Relaxed structures: I4/mcm TiSb2(101) on Pnma CaSnO3(100)

3 cells of TiSb2(101) on 2 of CaSnO3(100), with [1-1-1] along [001]; the film is strained by +2.3% and −4.0% in the plane and +0.7% along its normal. The learned potential PET-MAD placed the film on the substrate, for up to three pairs of terminations. DFT then relaxed up to 6 Å on each side of the interface, with the rest of the substrate held and the rest of the film rigid, and the same atoms of each slab alone.

The interface (28 Ca, 84 O, 36 Sb, 28 Sn and 18 Ti atoms), relaxed in r2SCAN+rVV10:
194
Lattice="5.5101 0 0 0 15.7708 0 0 0 46.08" pbc="T T F"
O 3.823 0.141 6.863
O 3.823 3.803 6.862
O 3.823 8.026 6.863
O 3.823 11.688 6.862
O 0.665 1.971 7.521
Ca 2.985 5.915 7.498
O 0.665 9.856 7.521
Ca 2.985 13.8 7.498
Sn 5.473 0.09 7.907
Ca 2.873 1.973 7.883
Sn 5.473 3.852 7.906
O 5.249 5.913 7.948
Sn 5.473 7.975 7.907
Ca 2.873 9.858 7.883
Sn 5.473 11.737 7.906
O 5.249 13.798 7.948
O 1.73 4.329 8.851
O 1.729 7.498 8.852
O 1.73 12.215 8.851
O 1.729 15.384 8.852
O 4.532 0.382 9.664
O 4.531 3.558 9.661
O 4.532 8.267 9.664
O 4.531 11.444 9.661
O 2.195 1.971 10.373
Ca 0.1 5.914 10.35
O 2.195 9.856 10.373
Ca 0.1 13.8 10.35
Sn 2.762 0.019 10.622
Sn 2.761 3.922 10.622
Sn 2.762 7.905 10.622
Sn 2.761 11.807 10.622
O 3.309 5.913 10.787
O 3.309 13.799 10.787
Ca 5.467 1.971 11.017
Ca 5.467 9.857 11.017
O 1.115 4.371 11.793
O 1.115 7.458 11.793
O 1.115 12.257 11.793
O 1.115 15.343 11.793
O 3.842 0.425 12.347
O 3.842 3.517 12.347
O 3.842 8.311 12.347
O 3.842 11.403 12.347
Ca 2.678 5.914 13.181
Ca 2.678 13.799 13.181
O 0.57 1.971 13.27
O 0.57 9.857 13.27
Sn 0 0 13.487
Sn 0 3.943 13.487
Sn 0 7.885 13.487
Sn 0 11.828 13.487
O 4.94 5.914 13.705
O 4.94 13.799 13.705
Ca 2.832 1.971 13.794
Ca 2.832 9.857 13.794
O 1.668 4.368 14.629
O 1.668 7.46 14.629
O 1.668 12.254 14.629
O 1.668 15.345 14.629
O 4.423 0.425 15.188
O 4.423 3.517 15.188
O 4.423 8.311 15.188
O 4.423 11.403 15.188
Ca 0.077 5.914 16.023
Ca 0.077 13.799 16.023
O 2.185 1.971 16.111
O 2.185 9.857 16.111
Sn 2.755 0 16.329
Sn 2.755 3.943 16.329
Sn 2.755 7.885 16.329
Sn 2.755 11.828 16.329
O 3.325 5.914 16.547
O 3.325 13.799 16.547
Ca 5.433 1.971 16.635
Ca 5.433 9.857 16.635
O 1.087 4.368 17.47
O 1.087 7.46 17.47
O 1.087 12.254 17.47
O 1.087 15.345 17.47
O 3.842 0.425 18.029
O 3.842 3.517 18.029
O 3.842 8.311 18.029
O 3.842 11.403 18.029
Ca 2.678 5.914 18.864
Ca 2.678 13.799 18.864
O 0.57 1.971 18.953
O 0.57 9.857 18.953
Sn 0 0 19.17
Sn 0 3.943 19.17
Sn 0 7.885 19.17
Sn 0 11.828 19.17
O 4.94 5.914 19.388
O 4.94 13.799 19.388
Ca 2.832 1.971 19.476
Ca 2.832 9.857 19.476
O 1.668 4.368 20.311
O 1.668 7.46 20.311
O 1.668 12.254 20.311
O 1.668 15.345 20.311
O 4.404 8.296 20.837
O 4.402 11.375 20.808
O 4.444 0.425 20.894
O 4.441 3.51 20.881
Ca 0.099 5.913 21.702
O 2.229 9.826 21.817
Ca 0.104 13.827 21.785
O 2.239 1.983 21.851
Sn 2.783 3.968 22.003
Sn 2.747 7.851 21.986
Sn 2.778 11.839 21.959
Sn 2.782 15.765 22.041
O 3.358 5.926 22.164
Ca 5.441 9.842 22.161
O 3.352 13.8 22.201
Ca 5.473 1.971 22.337
O 1.147 4.435 23.14
O 1.107 7.378 23.25
O 1.187 12.261 23.16
O 1.172 15.326 23.244
O 3.915 11.348 23.575
O 3.898 8.143 23.679
O 3.866 0.426 23.773
O 3.877 3.756 23.774
O 0.593 9.847 24.272
O 0.582 2.038 24.543
Ca 2.691 6.025 24.46
Ca 2.735 13.616 24.514
Ca 2.735 9.783 24.692
Sn 0.032 11.737 24.828
O 4.971 13.636 24.831
Sn 0.098 3.956 24.945
Ca 2.833 2.098 25.023
Sn 5.502 8.036 24.998
Sn 0.015 15.697 24.965
O 4.576 6.333 25.803
O 1.846 7.799 25.848
O 1.997 11.714 25.872
O 4.089 3.732 26.517
O 2.07 1.029 26.827
Sb 4.887 10.106 27.178
Sb 1.502 4.843 27.546
Ti 4.16 5.586 27.517
Sb 3.319 15.094 27.464
Ti 2.084 11.171 27.619
Ti 0.619 0.404 27.783
Sb 2.306 7.976 27.87
Sb 0.593 13.443 28.244
Sb 4.459 2.654 28.34
Sb 5.43 7.427 29.396
Sb 3.673 12.664 29.543
Sb 1.966 2.131 29.665
Ti 0.172 4.532 30.024
Ti 3.872 9.836 29.95
Ti 2.069 15.016 30.095
Sb 2.903 5.333 30.352
Sb 1.069 10.563 30.379
Sb 4.793 0.042 30.465
Sb 2.723 7.87 31.649
Sb 4.624 2.584 31.8
Sb 0.929 13.051 31.794
Ti 1.826 3.418 32.198
Ti 5.443 8.631 32.16
Ti 3.641 13.882 32.214
Sb 1.937 0.536 32.599
Sb 0.101 5.793 32.599
Sb 3.774 11.05 32.599
Sb 3.218 5.105 33.957
Sb 1.381 10.362 33.957
Sb 5.054 15.619 33.957
Ti 3.393 2.249 34.398
Ti 1.556 7.506 34.398
Ti 5.23 12.763 34.398
Sb 0.599 3.046 34.806
Sb 4.272 8.303 34.806
Sb 2.435 13.559 34.806
Sb 2.308 0.3 36.117
Sb 0.471 5.557 36.117
Sb 4.145 10.814 36.117
Ti 5.037 1.043 36.546
Ti 3.2 6.3 36.546
Ti 1.363 11.557 36.546
Sb 3.334 3.392 37.172
Sb 1.498 8.649 37.172
Sb 5.171 13.906 37.172
Sb 0.749 2.822 38.557
Sb 4.422 8.079 38.557
Sb 2.585 13.336 38.557
Ti 1.124 0.08 38.661
Ti 4.798 5.337 38.661
Ti 2.961 10.594 38.661
Sb 3.968 0.49 39.232
Sb 2.131 5.747 39.232
Sb 0.294 11.004 39.232

The strained slab of I4/mcm TiSb2(101) alone (36 Sb and 18 Ti atoms), relaxed in r2SCAN+rVV10:
54
Lattice="5.5101 0 0 0 15.7708 0 0 0 25.6" pbc="T T F"
Sb 1.224 5.079 6.825
Sb 4.953 10.319 6.866
Sb 3.108 15.585 6.861
Ti 0.469 0.236 7.47
Ti 4.101 5.48 7.468
Ti 2.31 10.747 7.467
Sb 4.545 2.76 7.63
Sb 2.681 8.013 7.645
Sb 0.868 13.274 7.641
Sb 1.936 2.156 8.921
Sb 0.085 7.41 8.913
Sb 3.773 12.669 8.918
Ti 0.289 4.546 9.59
Ti 3.956 9.792 9.6
Ti 2.124 15.053 9.601
Sb 4.846 0.008 10.021
Sb 3.01 5.261 10.029
Sb 1.167 10.52 10.017
Sb 4.692 2.526 11.326
Sb 2.854 7.779 11.333
Sb 1.018 13.036 11.33
Ti 3.737 13.82 11.749
Ti 1.9 3.305 11.751
Ti 0.062 8.563 11.752
Sb 2.03 0.472 12.171
Sb 0.193 5.729 12.171
Sb 3.866 10.986 12.171
Sb 3.31 5.041 13.529
Sb 1.473 10.298 13.529
Sb 5.147 15.555 13.529
Ti 3.485 2.185 13.969
Ti 1.649 7.442 13.969
Ti 5.322 12.699 13.969
Sb 0.691 2.981 14.378
Sb 4.364 8.238 14.378
Sb 2.527 13.495 14.378
Sb 2.4 0.236 15.689
Sb 0.564 5.493 15.689
Sb 4.237 10.75 15.689
Ti 5.129 0.979 16.118
Ti 3.292 6.236 16.118
Ti 1.456 11.493 16.118
Sb 3.427 3.328 16.744
Sb 1.59 8.585 16.744
Sb 5.263 13.842 16.744
Sb 0.841 2.758 18.129
Sb 4.514 8.015 18.129
Sb 2.678 13.272 18.129
Ti 1.217 0.016 18.233
Ti 4.89 5.273 18.233
Ti 3.053 10.53 18.233
Sb 4.06 0.426 18.804
Sb 2.223 5.683 18.804
Sb 0.387 10.939 18.804
